Relaxed point defects in MgSe5Zn3Cd (R3m)

Each is one defect in a periodic cell, named by the atoms that it adds and removes. Nearby atoms may have rearranged, and its site needn't be the most stable one. Unless it was free, the lattice is the bulk crystal's, which may come from another functional.

One Se vacancy (Cd7Mg7Se34Zn21, charge +2), relaxed in r2SCAN+rVV10:
69
Lattice="-8.1638 -7.0701 0 2.0409 -10.6051 0 0 -2.3567 16.8186" pbc="T T T"
Se -6.125 -17.699 2.516
Se -4.055 -14.132 2.52
Se -6.124 -10.578 2.522
Se -2.062 -10.622 2.523
Se -4.054 -7.075 2.527
Se -0.014 -7.055 2.524
Se -2.035 -3.531 2.554
Zn -6.112 -15.323 2.738
Zn -4.117 -11.764 3.269
Zn -0.036 -11.779 3.273
Zn -2.033 -8.294 3.268
Zn -6.076 -8.228 3.269
Zn -4.051 -4.749 3.275
Zn 0.031 -4.681 3.269
Se -4.049 -11.855 5.718
Se 0.105 -11.72 5.722
Se -6.205 -8.234 5.718
Se -2.023 -8.206 5.719
Se -0.002 -4.826 5.721
Se -4.143 -4.641 5.727
Cd -4.105 -9.439 6.754
Cd -1.939 -12.906 6.865
Cd -2.109 -5.856 6.864
Cd -0.011 -2.461 6.862
Cd -6.096 -12.584 7.038
Cd -0.34 -9.585 7.036
Cd -5.79 -6.089 7.021
Se -4.079 -9.429 9.409
Se -4.105 -16.491 9.535
Se -6.12 -12.971 9.55
Se -2.022 -12.946 9.469
Se 0.012 -9.413 9.546
Se -2.073 -5.89 9.471
Se 0.005 -2.386 9.466
Zn -6.121 -17.739 10.278
Zn -4.032 -14.119 10.278
Zn -6.094 -10.576 10.288
Zn -2.067 -10.605 10.284
Zn -4.08 -7.105 10.28
Zn -0.044 -7.039 10.279
Zn -2.037 -3.544 10.271
Se -6.123 -17.681 12.697
Se -4.076 -14.138 12.696
Se 0.003 -14.137 12.687
Se -6.119 -10.598 12.703
Se -2.048 -10.598 12.7
Se -4.085 -7.074 12.695
Se -0.005 -7.068 12.694
Zn -6.119 -15.324 13.442
Zn -2.029 -15.323 13.44
Zn 0 -11.785 13.448
Zn 0.002 -4.714 13.444
Zn -4.076 -11.783 13.454
Zn -6.118 -8.249 13.466
Zn -2.042 -8.246 13.454
Se -6.121 -15.326 15.887
Se -2.018 -15.309 15.879
Se -4.081 -11.784 15.891
Se 0.004 -11.777 15.892
Se -6.129 -8.244 15.905
Se -2.061 -8.236 15.892
Se 0.002 -4.737 15.882
Mg -4.053 -16.478 16.734
Mg -0.021 -9.412 16.734
Mg -0.001 -2.387 16.73
Mg -6.114 -12.967 16.755
Mg -2.038 -12.958 16.757
Mg -4.086 -9.432 16.762
Mg -2.038 -5.889 16.784

One Se vacancy (Cd7Mg7Se34Zn21, charge -2), relaxed in r2SCAN+rVV10:
69
Lattice="-8.1638 -7.0701 0 2.0409 -10.6051 0 0 -2.3567 16.8186" pbc="T T T"
Mg -6.107 -10.62 0.04
Mg -2.016 -10.625 0.049
Mg -4.055 -7.084 0.059
Mg 0.039 -7.094 0.101
Mg -2.011 -3.547 0.058
Se -6.083 -17.794 2.429
Se -3.957 -14.116 2.425
Se -6.088 -10.644 2.598
Se -2.018 -10.633 2.616
Se -4.037 -7.085 2.617
Se -1.97 -3.547 2.626
Se 0.126 -7.156 2.665
Zn -4.055 -11.857 3.412
Zn 0.078 -11.772 3.419
Zn -6.111 -8.291 3.412
Zn -1.978 -8.263 3.435
Zn 0.054 -4.788 3.436
Zn -4.034 -4.689 3.409
Zn -5.873 -15.47 3.461
Cd -4.889 -15.98 5.738
Se -4.342 -11.979 5.842
Se 0.096 -11.48 5.847
Se -6.127 -8.023 5.819
Se -4.26 -4.628 5.823
Se -2.001 -8.395 5.86
Se 0.001 -4.785 5.859
Cd -1.994 -12.785 6.742
Cd -2.21 -5.941 6.747
Cd -6.331 -13.616 6.838
Cd -4.204 -9.523 6.777
Cd 0.48 -8.926 6.833
Cd 0.04 -2.344 6.756
Se -4.114 -16.476 9.252
Se -2.067 -12.95 9.429
Se -4.104 -9.414 9.448
Se -2.061 -5.89 9.434
Se -0.002 -2.33 9.436
Se -6.136 -12.937 9.509
Se -0.027 -9.448 9.502
Zn -4.179 -7.005 10.144
Zn -6.063 -17.608 10.181
Zn -4.113 -14.218 10.176
Zn -6.135 -10.598 10.214
Zn -2.058 -10.607 10.216
Zn 0 -7.091 10.21
Zn -2.044 -3.522 10.158
Se 0.015 -14.118 12.638
Se -4.074 -7.063 12.642
Se -6.111 -17.67 12.672
Se -4.076 -14.149 12.669
Se -6.121 -10.594 12.692
Se -2.07 -10.606 12.698
Se -0.018 -7.077 12.684
Zn -6.123 -15.32 13.447
Zn -2.011 -15.313 13.406
Zn 0.001 -11.765 13.436
Zn -6.101 -8.235 13.442
Zn 0.002 -4.722 13.422
Zn -4.091 -11.805 13.469
Zn -2.049 -8.251 13.473
Se -6.119 -15.329 15.907
Se -1.965 -15.307 15.86
Se -4.064 -11.801 15.937
Se 0.004 -11.78 15.9
Se -6.08 -8.261 15.892
Se -2.009 -8.269 15.948
Se 0.019 -4.761 15.871
Mg -4.02 -16.478 16.731
Mg -8.144 -9.464 16.733

One Mg vacancy (Cd7Mg6Se35Zn21, charge -2), relaxed in r2SCAN+rVV10:
69
Lattice="-8.1638 -7.0701 0 2.0409 -10.6051 0 0 -2.3567 16.8186" pbc="T T T"
Se -6.127 -17.679 2.378
Se -4.093 -14.142 2.518
Se -6.121 -10.589 2.517
Se -2.031 -10.612 2.516
Se -4.09 -7.071 2.514
Se 0.008 -7.075 2.516
Se -2.038 -3.528 2.516
Zn -6.117 -15.432 3.242
Zn -2.038 -8.252 3.249
Zn -6.212 -8.192 3.249
Zn -4.078 -11.781 3.251
Zn 0.096 -11.736 3.254
Zn -4.077 -4.713 3.253
Zn 0.008 -4.717 3.256
Se -6.125 -15.314 5.718
Se -4.084 -11.781 5.719
Se -0.005 -11.785 5.726
Se -6.121 -8.248 5.724
Se -2.036 -8.246 5.718
Se -4.087 -4.715 5.723
Se -0.002 -4.705 5.723
Cd -4.092 -16.501 6.814
Cd -6.125 -12.963 6.809
Cd -2.043 -12.966 6.813
Cd -4.077 -9.424 6.811
Cd 0.009 -9.43 6.814
Cd -2.041 -5.891 6.81
Cd 0.002 -2.346 6.819
Se -4.084 -16.497 9.46
Se -6.126 -12.962 9.453
Se -2.045 -12.962 9.457
Se -4.085 -9.429 9.457
Se -0.004 -9.422 9.46
Se -2.047 -5.894 9.454
Se -0.004 -2.357 9.458
Zn -6.123 -17.678 10.277
Zn -4.082 -14.141 10.264
Zn -6.125 -10.611 10.275
Zn -2.039 -10.606 10.268
Zn -4.08 -7.076 10.271
Zn 0 -7.068 10.267
Zn -2.038 -3.543 10.272
Se -6.128 -17.68 12.697
Se -4.084 -14.136 12.695
Se 0.003 -14.136 12.69
Se -6.136 -10.597 12.694
Se -2.043 -10.607 12.698
Se -4.091 -7.071 12.7
Se -0.002 -7.064 12.696
Zn -6.127 -15.339 13.487
Zn -2.018 -15.317 13.481
Zn -4.1 -11.766 13.487
Zn -2.04 -8.249 13.482
Zn -0.009 -11.781 13.602
Zn -6.12 -8.246 13.609
Zn -0.002 -4.722 13.604
Se -6.132 -15.295 15.914
Se -2.06 -15.335 15.911
Se -4.06 -11.783 15.915
Se -2.041 -8.244 15.913
Se 0.156 -11.875 15.96
Se -6.289 -8.34 15.966
Se 0.002 -4.525 15.962
Mg -4.099 -16.596 16.738
Mg -6.2 -12.895 16.735
Mg -1.948 -12.926 16.735
Mg 0.001 -9.528 16.733
Mg -4.171 -9.371 16.73
Mg -1.952 -5.835 16.732

One Mg vacancy (Cd7Mg6Se35Zn21, charge -1, atomic moments summing to 0.7 μB), relaxed in r2SCAN+rVV10:
69
Lattice="-8.1638 -7.0701 0 2.0409 -10.6051 0 0 -2.3567 16.8186" pbc="T T T"
Se -6.119 -17.685 2.365
Se -4.099 -14.151 2.531
Se -6.118 -10.591 2.529
Se -2.03 -10.616 2.515
Se -4.087 -7.07 2.525
Se 0.004 -7.085 2.519
Se -2.029 -3.521 2.53
Zn -6.127 -15.441 3.258
Zn -4.076 -11.781 3.263
Zn 0.094 -11.726 3.265
Zn -2.04 -8.26 3.265
Zn -6.21 -8.19 3.263
Zn -4.075 -4.711 3.263
Zn 0.012 -4.726 3.265
Se -6.123 -15.324 5.721
Se -4.081 -11.786 5.722
Se 0 -11.776 5.728
Se -6.121 -8.248 5.727
Se -2.033 -8.249 5.726
Se -4.08 -4.714 5.725
Se -0.002 -4.708 5.725
Cd -4.085 -16.499 6.82
Cd -6.126 -12.967 6.808
Cd -2.038 -12.964 6.817
Cd -4.077 -9.426 6.812
Cd 0.008 -9.426 6.832
Cd -2.041 -5.895 6.823
Cd 0 -2.347 6.823
Se -6.127 -12.96 9.448
Se -4.087 -16.497 9.46
Se -2.048 -12.958 9.457
Se -4.077 -9.428 9.452
Se -0.003 -9.414 9.472
Se -2.055 -5.896 9.464
Se -0.008 -2.358 9.459
Zn -6.119 -10.605 10.242
Zn -6.125 -17.678 10.266
Zn -4.084 -14.14 10.253
Zn -2.036 -10.605 10.264
Zn -4.091 -7.081 10.263
Zn 0 -7.055 10.265
Zn -2.046 -3.542 10.26
Se -6.137 -17.676 12.694
Se -4.088 -14.134 12.69
Se -0.011 -14.136 12.688
Se -6.124 -10.604 12.668
Se -2.036 -10.595 12.7
Se -4.103 -7.075 12.705
Se -0.006 -7.05 12.705
Zn -6.125 -15.331 13.476
Zn -2.035 -15.317 13.479
Zn -4.084 -11.767 13.467
Zn -6.14 -8.263 13.545
Zn -2.047 -8.243 13.481
Zn 0.004 -4.693 13.538
Zn -0.014 -11.782 13.59
Se -2.095 -15.361 15.915
Se -6.168 -15.294 15.91
Se -4.033 -11.777 15.899
Se -6.271 -8.375 15.931
Se -2.034 -8.196 15.918
Se 0.047 -4.518 15.925
Se 0.179 -11.906 15.953
Mg -1.947 -12.941 16.744
Mg -0.026 -9.545 16.746
Mg -4.162 -16.595 16.775
Mg -6.139 -12.894 16.768
Mg -4.133 -9.389 16.759
Mg -1.974 -5.784 16.771

One Cd vacancy (Cd6Mg7Se35Zn21, charge -2), relaxed in r2SCAN+rVV10:
69
Lattice="-8.1638 -7.0701 0 2.0409 -10.6051 0 0 -2.3567 16.8186" pbc="T T T"
Mg -6.124 -17.662 0.018
Mg -4.081 -14.138 0.019
Mg -6.123 -10.606 0.019
Mg -2.047 -10.612 0.025
Mg -4.082 -7.067 -0.002
Mg -0.001 -7.069 0.019
Mg -2.03 -3.535 0.022
Se -6.121 -17.657 2.573
Se -4.08 -14.138 2.559
Se -6.119 -10.611 2.563
Se -2.053 -10.612 2.583
Se -4.087 -7.064 2.552
Se 0.004 -7.067 2.562
Se -2.026 -3.535 2.579
Zn 0.01 -11.778 3.377
Zn -6.124 -8.27 3.369
Zn -2.023 -8.239 3.368
Zn -4.087 -4.7 3.377
Zn -6.112 -15.322 3.491
Zn -4.074 -11.787 3.503
Zn 0.001 -4.713 3.494
Se -6.117 -14.958 5.845
Se 0.008 -11.773 5.8
Se -2.078 -8.267 5.789
Se -6.138 -8.208 5.786
Se -4.037 -4.69 5.797
Se -4.403 -11.965 5.858
Se 0.314 -4.903 5.851
Cd -4.195 -16.392 6.735
Cd -2.18 -12.848 6.74
Cd -4.111 -9.59 6.735
Cd 0.141 -9.332 6.729
Cd -1.896 -5.823 6.747
Cd 0.004 -2.53 6.729
Se -6.123 -12.961 9.248
Se -4.083 -16.479 9.424
Se -2.054 -12.962 9.427
Se -4.1 -9.434 9.423
Se -0.001 -9.409 9.422
Se -2.027 -5.895 9.433
Se 0.007 -2.36 9.42
Zn -6.12 -17.673 10.159
Zn -4.176 -14.083 10.16
Zn -6.124 -10.722 10.154
Zn -2.04 -10.6 10.162
Zn -4.079 -7.074 10.152
Zn 0.106 -7.014 10.163
Zn -2.037 -3.533 10.166
Se -6.125 -17.674 12.648
Se -6.123 -10.605 12.648
Se -4.085 -7.066 12.642
Se -4.082 -14.139 12.653
Se 0 -14.138 12.652
Se -2.042 -10.6 12.65
Se 0 -7.067 12.654
Zn -6.12 -15.32 13.431
Zn -2.04 -15.319 13.431
Zn -4.081 -11.787 13.428
Zn 0.004 -11.782 13.43
Zn -6.122 -8.255 13.419
Zn -2.037 -8.244 13.423
Zn 0.01 -4.714 13.432
Se -6.125 -15.319 15.889
Se -2.036 -15.323 15.895
Se -4.082 -11.785 15.891
Se -0.01 -11.783 15.893
Se -6.126 -8.244 15.881
Se -2.039 -8.244 15.885
Se 0.002 -4.703 15.896

One interstitial Se atom (Cd7Mg7Se36Zn21, charge -2), relaxed in r2SCAN+rVV10:
71
Lattice="-8.1638 -7.0701 0 2.0409 -10.6051 0 0 -2.3567 16.8186" pbc="T T T"
Mg -3.958 -14.072 0.041
Mg -3.873 -7.054 0.022
Mg -7.935 -6.962 0.054
Mg -1.512 -10.699 0.299
Mg -1.833 -3.152 0.262
Se 0.647 -11.572 1.605
Se -4.88 -16.917 2.466
Se -6.537 -10.563 2.508
Se 0.018 -7.149 2.538
Se -4.129 -13.712 2.566
Se -3.854 -7.425 2.562
Se -2.521 -4.012 2.681
Se -2.363 -10.652 2.781
Zn -4.702 -5.162 3.19
Zn -6.031 -8.344 3.344
Zn -0.343 -4.831 3.327
Zn -6.027 -15.039 3.364
Zn -0.616 -12.281 3.448
Zn -4.496 -11.504 3.425
Zn -1.861 -8.401 3.43
Se -4.261 -4.774 5.685
Se -6.192 -15.35 5.797
Se -0.076 -11.865 5.786
Se -6.181 -8.273 5.793
Se -0.073 -4.764 5.765
Se -4.247 -11.781 5.861
Se -2.055 -8.244 5.858
Cd -2.167 -13.032 6.796
Cd -2.187 -5.837 6.802
Cd -0.042 -2.417 6.833
Cd -4.159 -16.526 6.906
Cd -6.243 -13.034 6.923
Cd -0.049 -9.501 6.856
Cd -4.127 -9.42 6.869
Se -1.988 -5.844 9.446
Se -4.023 -16.458 9.519
Se -6.093 -12.935 9.532
Se -2.012 -12.925 9.457
Se -4.019 -9.375 9.492
Se 0.057 -9.423 9.487
Se 0.061 -2.329 9.474
Zn -1.996 -3.497 10.249
Zn -6.049 -17.651 10.265
Zn -4.026 -14.094 10.289
Zn -6.041 -10.563 10.266
Zn -1.993 -10.573 10.281
Zn 0.032 -7.067 10.259
Zn -3.993 -7.024 10.267
Se -5.995 -17.618 12.682
Se -3.981 -14.087 12.715
Se -5.958 -10.552 12.685
Se -1.961 -10.53 12.714
Se 0.084 -7.052 12.678
Se -3.949 -6.998 12.683
Se -1.935 -3.477 12.668
Zn 0.107 -11.705 13.43
Zn 0.153 -4.676 13.391
Zn -6.02 -15.268 13.491
Zn -1.922 -15.258 13.507
Zn -5.975 -8.188 13.454
Zn -3.941 -11.756 13.603
Zn -1.937 -8.177 13.584
Se 0.256 -4.628 15.75
Se 0.209 -11.636 15.805
Se -1.93 -15.272 15.898
Se -6.002 -15.249 15.912
Se -5.894 -8.176 15.851
Se -3.74 -11.814 16.015
Se -1.913 -7.999 15.999
Mg -5.931 -12.859 16.78
Mg 0.077 -9.332 16.773

One interstitial Se atom (Cd7Mg7Se36Zn21, charge -1, atomic moments summing to 0.6 μB), relaxed in r2SCAN+rVV10:
71
Lattice="-8.1638 -7.0701 0 2.0409 -10.6051 0 0 -2.3567 16.8186" pbc="T T T"
Mg -3.928 -14.11 0.04
Mg -1.58 -10.649 0.23
Mg -1.804 -3.243 0.187
Se 0.651 -11.594 1.576
Se -5.334 -17.146 2.335
Se -6.416 -10.604 2.521
Se -0.032 -7.136 2.548
Se -4.088 -13.97 2.615
Se -4.024 -7.211 2.57
Se -2.394 -10.606 2.717
Se -2.359 -3.888 2.704
Zn -6.086 -8.319 3.333
Zn -6.108 -15.137 3.381
Zn -4.415 -11.677 3.42
Zn -2.022 -8.301 3.398
Zn -4.372 -4.948 3.424
Zn -0.221 -4.807 3.366
Zn -0.607 -12.146 3.487
Se -6.194 -15.351 5.798
Se -4.206 -11.798 5.848
Se -0.064 -11.826 5.802
Se -6.206 -8.263 5.762
Se -2.097 -8.231 5.825
Se -0.036 -4.767 5.795
Se -4.217 -4.748 5.852
Cd -4.157 -9.42 6.847
Cd -4.189 -16.55 6.921
Cd -6.197 -13.033 6.937
Cd -2.133 -12.972 6.882
Cd -0.083 -9.454 6.856
Cd -2.116 -5.864 6.868
Cd -0.044 -2.417 6.852
Se -4.026 -16.46 9.526
Se -6.077 -12.941 9.541
Se -2.006 -12.927 9.51
Se -4.026 -9.372 9.47
Se 0.049 -9.42 9.478
Se -1.972 -5.852 9.488
Se 0.06 -2.326 9.48
Zn -6.058 -17.647 10.259
Zn -4.025 -14.106 10.315
Zn -6.039 -10.565 10.254
Zn -2.003 -10.563 10.272
Zn 0.049 -7.076 10.266
Zn -3.998 -7.026 10.262
Zn -1.983 -3.501 10.262
Se -6.003 -17.622 12.679
Se -3.974 -14.083 12.744
Se -5.959 -10.554 12.675
Se -1.968 -10.517 12.7
Se 0.105 -7.075 12.684
Se -3.941 -6.994 12.682
Se -1.928 -3.484 12.682
Zn 0.159 -4.699 13.349
Zn 0.09 -11.705 13.388
Zn -5.969 -8.184 13.409
Zn -6 -15.283 13.507
Zn -1.918 -15.259 13.513
Zn -3.939 -11.738 13.586
Zn -1.932 -8.177 13.566
Se 0.264 -4.688 15.72
Se 0.157 -11.611 15.773
Se -5.903 -8.177 15.812
Se -5.966 -15.265 15.942
Se -1.902 -15.275 15.926
Se -3.759 -11.785 16.013
Se -1.911 -8.033 15.992
Mg -7.998 -9.348 16.621
Mg -5.911 -12.873 16.781
Mg -3.902 -9.386 16.813
Mg 0.1 -9.321 16.789

One interstitial Mg atom (Cd7Mg8Se35Zn21, charge +2), loosely relaxed in r2SCAN+rVV10:
71
Lattice="-8.1638 -7.0701 0 2.0409 -10.6051 0 0 -2.3567 16.8186" pbc="T T T"
Se -6.093 -17.662 2.525
Se -4.109 -14.125 2.528
Se -6.097 -10.597 2.53
Se -2.068 -10.59 2.53
Se -4.089 -7.1 2.53
Se -0.004 -7.106 2.527
Se -2.039 -3.531 2.521
Zn 0.005 -11.626 3.241
Zn -4.202 -4.787 3.232
Zn 0.132 -4.797 3.236
Zn -6.119 -15.324 3.285
Zn -4.076 -11.789 3.309
Zn -6.125 -8.26 3.306
Zn -2.042 -8.248 3.301
Mg -2.043 -3.529 5.019
Se -6.125 -15.324 5.734
Se -4.142 -11.76 5.743
Se -2.044 -8.317 5.737
Se -6.064 -8.213 5.741
Se 0.017 -11.759 5.77
Se -4.108 -4.703 5.766
Se 0.008 -4.737 5.766
Cd -4.189 -16.543 6.944
Cd -6.033 -13.043 6.943
Cd -4.082 -9.436 6.914
Cd 0.012 -9.304 6.948
Cd -2.068 -6.05 6.939
Cd 0.154 -2.303 6.943
Cd -2.161 -12.861 6.95
Se -4.076 -16.486 9.518
Se -6.142 -12.957 9.518
Se -2.044 -12.961 9.521
Se -4.087 -9.427 9.508
Se 0 -9.438 9.521
Se -2.041 -5.897 9.512
Se -0.002 -2.352 9.514
Zn -6.107 -17.675 10.294
Zn -4.092 -14.129 10.291
Zn -6.12 -10.599 10.292
Zn -2.052 -10.605 10.292
Zn -4.074 -7.08 10.287
Zn -0.004 -7.085 10.301
Zn -2.037 -3.544 10.278
Se -6.123 -17.671 12.713
Se -4.086 -14.133 12.709
Se -0.002 -14.14 12.7
Se -6.124 -10.601 12.712
Se -2.042 -10.601 12.711
Se -4.083 -7.065 12.709
Se -0.007 -7.068 12.719
Zn -6.12 -15.319 13.462
Zn -2.043 -15.316 13.452
Zn -4.077 -11.78 13.461
Zn 0.003 -11.785 13.452
Zn -2.045 -8.252 13.465
Zn -6.118 -8.246 13.461
Zn 0.004 -4.711 13.458
Se -6.129 -15.318 15.902
Se -2.051 -15.31 15.902
Se -4.083 -11.783 15.9
Se -0.001 -11.787 15.894
Se -2.045 -8.259 15.913
Se -6.121 -8.243 15.901
Se 0.01 -4.706 15.906
Mg -2.041 -5.889 16.679
Mg -4.089 -16.495 16.764
Mg -6.115 -12.966 16.766
Mg -2.041 -12.953 16.765
Mg -8.161 -9.416 16.76
Mg -4.091 -9.432 16.766
Mg 0.005 -9.435 16.763

One interstitial Mg atom (Cd7Mg8Se35Zn21, charge +1, atomic moments summing to 0.6 μB), loosely relaxed in r2SCAN+rVV10:
71
Lattice="-8.1638 -7.0701 0 2.0409 -10.6051 0 0 -2.3567 16.8186" pbc="T T T"
Se -6.087 -17.662 2.516
Se -4.114 -14.12 2.516
Se -6.091 -10.593 2.517
Se -2.065 -10.588 2.517
Se -4.092 -7.102 2.518
Se -0.009 -7.113 2.517
Se -2.039 -3.534 2.506
Zn 0.009 -11.634 3.23
Zn -4.203 -4.786 3.223
Zn 0.134 -4.797 3.226
Zn -6.12 -15.324 3.282
Zn -4.071 -11.785 3.303
Zn -6.122 -8.262 3.306
Zn -2.048 -8.249 3.3
Mg -2.04 -3.532 5.01
Se -6.128 -15.327 5.724
Se -4.14 -11.761 5.734
Se -2.044 -8.312 5.731
Se -6.069 -8.211 5.736
Se -4.11 -4.709 5.745
Se 0.015 -4.739 5.746
Se 0.019 -11.755 5.751
Cd -4.18 -16.533 6.944
Cd -6.035 -13.046 6.945
Cd -2.152 -12.871 6.944
Cd -4.082 -9.436 6.906
Cd 0.011 -9.318 6.948
Cd -2.06 -6.04 6.94
Cd 0.145 -2.309 6.943
Se -4.079 -16.488 9.534
Se -6.14 -12.958 9.535
Se -2.046 -12.959 9.532
Se -4.088 -9.426 9.513
Se -0.002 -9.435 9.538
Se -2.042 -5.897 9.531
Se -0.002 -2.351 9.53
Zn -6.11 -17.675 10.298
Zn -4.089 -14.131 10.29
Zn -6.12 -10.6 10.288
Zn -2.052 -10.605 10.288
Zn -4.076 -7.08 10.286
Zn -0.003 -7.084 10.305
Zn -2.038 -3.543 10.273
Se -6.127 -17.67 12.728
Se -4.086 -14.134 12.719
Se -0.003 -14.14 12.707
Se -6.124 -10.597 12.718
Se -2.045 -10.599 12.718
Se -4.084 -7.065 12.719
Se -0.007 -7.067 12.733
Zn -6.12 -15.317 13.466
Zn -2.042 -15.316 13.453
Zn -4.079 -11.78 13.459
Zn -0.001 -11.786 13.454
Zn -2.045 -8.251 13.468
Zn -6.12 -8.244 13.465
Zn 0.004 -4.708 13.459
Se -6.131 -15.317 15.906
Se -2.05 -15.311 15.901
Se -4.083 -11.783 15.897
Se -0.001 -11.788 15.895
Se -2.045 -8.257 15.913
Se -6.121 -8.241 15.904
Se 0.009 -4.705 15.905
Mg -2.04 -5.888 16.694
Mg -4.089 -16.493 16.77
Mg -6.115 -12.963 16.77
Mg -2.042 -12.953 16.769
Mg -8.16 -9.416 16.768
Mg -4.091 -9.434 16.771
Mg 0.003 -9.437 16.77

One interstitial Cd atom (Cd8Mg7Se35Zn21, charge +2), relaxed in r2SCAN+rVV10:
71
Lattice="-8.1638 -7.0701 0 2.0409 -10.6051 0 0 -2.3567 16.8186" pbc="T T T"
Se -6.094 -17.662 2.523
Se -4.11 -14.124 2.524
Se -6.106 -10.599 2.527
Se -2.071 -10.596 2.521
Se -4.091 -7.101 2.527
Se -0.007 -7.115 2.522
Se -2.042 -3.534 2.458
Zn 0.002 -11.625 3.246
Zn -4.201 -4.786 3.231
Zn 0.125 -4.806 3.237
Zn -6.118 -15.324 3.279
Zn -4.082 -11.788 3.294
Zn -6.125 -8.261 3.293
Zn -2.047 -8.257 3.286
Cd -2.035 -3.525 5.072
Se -6.11 -15.304 5.734
Se -4.115 -11.741 5.73
Se -2.055 -8.305 5.724
Se -6.081 -8.238 5.73
Se 0.032 -11.637 5.795
Se -4.212 -4.753 5.785
Se 0.097 -4.828 5.787
Cd -2.137 -12.851 6.933
Cd -4.085 -9.423 6.91
Cd -2.092 -6.042 6.928
Cd 0.148 -2.347 6.93
Cd -4.267 -16.613 6.987
Cd -5.921 -13.06 6.996
Cd 0.009 -9.188 6.986
Se -4.08 -16.489 9.542
Se -6.135 -12.952 9.549
Se -2.042 -12.962 9.509
Se -4.085 -9.424 9.501
Se -0.001 -9.43 9.541
Se -2.042 -5.896 9.507
Se -0.006 -2.351 9.506
Zn -6.111 -17.678 10.304
Zn -4.081 -14.126 10.301
Zn -6.12 -10.582 10.292
Zn -2.056 -10.609 10.286
Zn -4.069 -7.081 10.288
Zn -0.009 -7.079 10.311
Zn -2.037 -3.545 10.275
Se -6.127 -17.676 12.721
Se -4.084 -14.134 12.715
Se -0.002 -14.142 12.695
Se -6.121 -10.595 12.71
Se -2.043 -10.607 12.705
Se -4.081 -7.066 12.708
Se -0.008 -7.066 12.726
Zn -2.042 -15.317 13.447
Zn -6.121 -15.32 13.46
Zn -4.078 -11.78 13.462
Zn 0 -11.79 13.454
Zn -2.045 -8.259 13.457
Zn -6.117 -8.244 13.464
Zn 0.008 -4.706 13.451
Se -6.13 -15.319 15.899
Se -2.058 -15.308 15.892
Se -4.086 -11.783 15.9
Se -0.004 -11.788 15.893
Se -2.045 -8.269 15.902
Se -6.122 -8.242 15.902
Se 0.018 -4.699 15.895
Mg -2.039 -5.89 16.626
Mg -6.122 -20.019 16.76
Mg -4.09 -16.495 16.763
Mg -6.117 -12.968 16.765
Mg -2.043 -12.954 16.761
Mg -4.093 -9.433 16.766
Mg 0.005 -9.436 16.76

One interstitial Zn atom (Cd7Mg7Se35Zn22, charge +2), relaxed in r2SCAN+rVV10:
71
Lattice="-8.1638 -7.0701 0 2.0409 -10.6051 0 0 -2.3567 16.8186" pbc="T T T"
Se -6.102 -17.661 2.51
Se -4.108 -14.125 2.509
Se -6.105 -10.59 2.507
Se -2.073 -10.593 2.504
Se -4.087 -7.094 2.507
Se -0.006 -7.102 2.514
Se -2.043 -3.532 2.553
Zn -0.004 -11.637 3.227
Zn -4.19 -4.779 3.212
Zn 0.122 -4.789 3.224
Zn -6.119 -15.322 3.268
Zn -4.085 -11.785 3.278
Zn -6.123 -8.251 3.278
Zn -2.047 -8.252 3.275
Zn -2.035 -3.527 5.043
Se -6.114 -15.32 5.721
Se -4.169 -11.755 5.718
Se -0.013 -11.788 5.736
Se -2.031 -8.33 5.714
Se -6.066 -8.195 5.716
Se -4.068 -4.701 5.729
Se -0.007 -4.711 5.734
Cd -4.168 -16.53 6.93
Cd -6.05 -13.039 6.936
Cd -2.195 -12.876 6.922
Cd -4.085 -9.428 6.886
Cd 0.026 -9.315 6.927
Cd -2.045 -6.06 6.912
Cd 0.141 -2.275 6.917
Se -4.071 -16.483 9.504
Se -6.146 -12.96 9.509
Se -2.047 -12.96 9.493
Se -4.087 -9.424 9.483
Se 0.002 -9.444 9.501
Se -2.043 -5.895 9.488
Se -0.004 -2.352 9.489
Zn -6.105 -17.677 10.276
Zn -4.086 -14.126 10.279
Zn -6.119 -10.596 10.267
Zn -2.054 -10.606 10.271
Zn -4.071 -7.081 10.276
Zn -0.013 -7.09 10.28
Zn -2.04 -3.541 10.255
Se -6.121 -17.67 12.693
Se -4.085 -14.137 12.695
Se -0.001 -14.14 12.678
Se -6.124 -10.601 12.688
Se -2.041 -10.604 12.691
Se -4.081 -7.067 12.696
Se -0.006 -7.07 12.698
Zn -6.122 -15.321 13.445
Zn -2.039 -15.319 13.438
Zn -4.079 -11.782 13.438
Zn 0.008 -11.784 13.433
Zn -2.041 -8.255 13.446
Zn -6.12 -8.248 13.441
Zn 0.005 -4.711 13.436
Se -6.128 -15.319 15.884
Se -2.045 -15.316 15.889
Se -4.083 -11.783 15.877
Se -0.001 -11.785 15.874
Se -2.042 -8.254 15.896
Se -6.122 -8.244 15.88
Se 0.006 -4.707 15.886
Mg -4.088 -16.497 16.746
Mg -6.116 -12.964 16.743
Mg -2.042 -12.954 16.741
Mg -8.163 -9.417 16.744
Mg -4.089 -9.432 16.744
Mg 0.006 -9.435 16.749
Mg -2.037 -5.889 16.682
